Relaxed surfaces of Au2InGe (Pmmn)

Miller indices refer to the conventional cell with roughly a = 4.2 Å, b = 5.7 Å, c = 7.2 Å. A slab's termination, or an adsorbate's site, needn't be the most stable one. Unless it was free, the lattice is the bulk crystal's, which may come from another functional.

A (101) slab (12 Au, 6 Ge and 6 In atoms), relaxed in RPBE:
24
Lattice="5.7762 0 0 0 8.4594 0 0 0 24.1126" pbc="T T F"
Ge 4.332 5.378 7.288
In 4.332 1.17 7.419
Au 0.02 7.277 8.387
Au 2.868 7.277 8.387
Au 0.015 3.486 8.468
Au 2.873 3.486 8.468
In 1.444 1.146 9.421
Ge 1.444 5.393 9.687
Ge 4.332 3.217 10.864
In 4.332 7.403 10.944
Au 0.003 1.227 11.99
Au 2.885 1.227 11.99
Au 2.891 5.17 12.123
Au 5.773 5.17 12.123
Ge 1.444 3.18 13.249
In 1.444 7.452 13.169
Ge 4.332 1.003 14.426
In 4.332 5.251 14.691
Au 2.903 2.91 15.644
Au 5.761 2.91 15.644
Au 2.908 7.579 15.725
Au 5.756 7.579 15.725
In 1.444 5.227 16.693
Ge 1.444 1.019 16.824

A (101) slab with H added as an adsorbate (24 Au, 12 Ge, 1 H and 12 In atoms), relaxed in RPBE with the first 24 atoms held:
49
Lattice="5.7762 8.4594 0 -5.7762 8.4594 0 0 0 24.1126" pbc="T T F"
Ge -1.444 5.378 6.038
Ge -1.444 13.837 6.038
In -1.444 9.629 6.169
In 4.332 9.629 6.169
Au -2.908 7.277 7.137
Au 0.02 7.277 7.137
Au 2.868 7.277 7.137
Au 0.02 15.736 7.137
Au 0.015 3.486 7.218
Au -2.903 11.946 7.218
Au 0.015 11.946 7.218
Au 2.873 11.946 7.218
In -4.332 9.605 8.171
In 1.444 9.605 8.171
Ge 1.444 5.393 8.437
Ge 1.444 13.853 8.437
Ge -1.444 3.217 9.614
Ge -1.444 11.676 9.614
In -1.444 7.403 9.694
In 4.332 7.403 9.694
Au -2.885 5.17 10.873
Au -0.003 5.17 10.873
Au 2.891 5.17 10.873
Au -0.003 13.629 10.873
Au -0.005 1.237 10.832
Au -2.904 9.699 10.787
Au -0.006 9.697 10.785
Au 2.887 9.7 10.772
In -4.333 7.441 11.948
Ge 1.447 3.217 12.014
In 1.445 7.465 11.994
Ge 1.439 11.636 12.043
Ge -1.521 9.455 13.212
Ge 4.384 9.454 13.257
In -1.423 5.248 13.466
In -1.438 13.673 13.465
Au -0.007 2.992 14.461
Au -2.867 7.469 14.531
Au -0.015 11.242 14.468
Au 2.912 11.321 14.46
Au -2.877 11.442 14.454
Au -0.022 15.919 14.543
Au 2.922 7.61 14.573
Au -0.03 7.691 14.57
In 1.427 5.29 15.519
Ge -4.339 9.457 15.455
In 1.429 13.593 15.51
Ge 1.505 9.481 15.767
H -4.342 9.421 17.035

A (101) slab with H added as an adsorbate (24 Au, 12 Ge, 1 H and 12 In atoms), relaxed in RPBE with the first 24 atoms held:
49
Lattice="5.7762 8.4594 0 -5.7762 8.4594 0 0 0 24.1126" pbc="T T F"
Ge -1.444 5.378 6.038
Ge -1.444 13.837 6.038
In -1.444 9.629 6.169
In 4.332 9.629 6.169
Au -2.908 7.277 7.137
Au 0.02 7.277 7.137
Au 2.868 7.277 7.137
Au 0.02 15.736 7.137
Au 0.015 3.486 7.218
Au -2.903 11.946 7.218
Au 0.015 11.946 7.218
Au 2.873 11.946 7.218
In -4.332 9.605 8.171
In 1.444 9.605 8.171
Ge 1.444 5.393 8.437
Ge 1.444 13.853 8.437
Ge -1.444 3.217 9.614
Ge -1.444 11.676 9.614
In -1.444 7.403 9.694
In 4.332 7.403 9.694
Au -2.885 5.17 10.873
Au -0.003 5.17 10.873
Au 2.891 5.17 10.873
Au -0.003 13.629 10.873
Au 0.034 9.698 10.74
Au -0.012 1.232 10.757
Au -2.883 9.684 10.775
Au 2.891 9.655 10.821
Ge 1.427 3.167 12.017
In -4.339 7.461 11.951
Ge 1.469 11.649 12.005
In 1.406 7.442 12.052
Ge -1.441 9.465 13.131
Ge 4.306 9.434 13.254
In -1.485 13.666 13.432
In -1.48 5.314 13.484
Au 0.001 11.413 14.278
Au -0.091 2.967 14.381
Au -2.887 11.286 14.411
Au -2.889 7.659 14.507
Au 2.821 11.338 14.516
Au -0.032 15.956 14.508
Au 2.923 7.454 14.588
Au -0.035 7.638 14.589
In 1.408 5.183 15.488
In 1.451 13.679 15.503
Ge -4.482 9.504 15.577
H 0.302 8.966 15.982
Ge 1.963 9.367 16.048
